Relaxed structures from a DFT study of gaseous In(C5Me5)Me; name: methyl(pentamethylcyclopentadienyl)indium

They can include metastable forms and fragments. An ion may have rearranged or come apart. Learned potentials proposed many of the starting structures.

The neutral form of In(C5Me5)Me (11 C, 18 H and 1 In atoms, doublet), relaxed in ωB97X-D3(BJ):
30
pbc="F F F"
In -0.837 0.088 1.666
C 0.713 -2.779 0.256
C 0.262 -1.382 -0.075
C 1.091 -0.22 -0.135
C 2.548 -0.167 0.231
C 0.308 0.863 -0.609
C 0.788 2.271 -0.825
C -1.018 0.388 -0.847
C -2.147 1.172 -1.462
C -1.041 -1.015 -0.552
C -2.193 -1.951 -0.782
H 1.068 -3.307 -0.646
H -0.102 -3.379 0.688
H 1.543 -2.777 0.979
H 3.189 -0.448 -0.623
H 2.85 0.844 0.544
H 2.787 -0.855 1.057
H -0.03 3 -0.714
H 1.575 2.547 -0.107
H 1.207 2.405 -1.837
H -3.128 0.793 -1.14
H -2.118 1.113 -2.564
H -2.098 2.237 -1.192
H -2.162 -2.377 -1.8
H -2.179 -2.792 -0.073
H -3.16 -1.438 -0.67
C 0.423 1.612 2.694
H 0.102 1.701 3.74
H 1.47 1.284 2.634
H 0.289 2.567 2.165

The cation of In(C5Me5)Me (11 C, 18 H and 1 In atoms, charge +1, singlet), relaxed in ωB97X-D3(BJ):
30
pbc="F F F"
In -0.439 -1.263 -0.602
C -0.127 1.815 -2.141
C 0.011 1.013 -0.876
C -0.991 0.883 0.156
C -2.351 1.523 0.147
C -0.402 0.165 1.261
C -1.046 -0.075 2.598
C 0.963 -0.15 0.913
C 1.983 -0.771 1.826
C 1.219 0.374 -0.408
C 2.551 0.396 -1.104
H 0.522 1.434 -2.941
H -1.161 1.822 -2.512
H 0.162 2.861 -1.95
H -2.757 1.609 -0.87
H -2.286 2.542 0.563
H -3.072 0.963 0.759
H -0.848 0.78 3.265
H -2.136 -0.181 2.515
H -0.65 -0.974 3.089
H 2.484 0.016 2.413
H 2.761 -1.309 1.266
H 1.525 -1.471 2.537
H 2.444 0.413 -2.197
H 3.17 -0.471 -0.833
H 3.108 1.302 -0.812
C -1.079 -3.083 -1.413
H -2.051 -2.928 -1.898
H -1.17 -3.815 -0.601
H -0.337 -3.419 -2.148
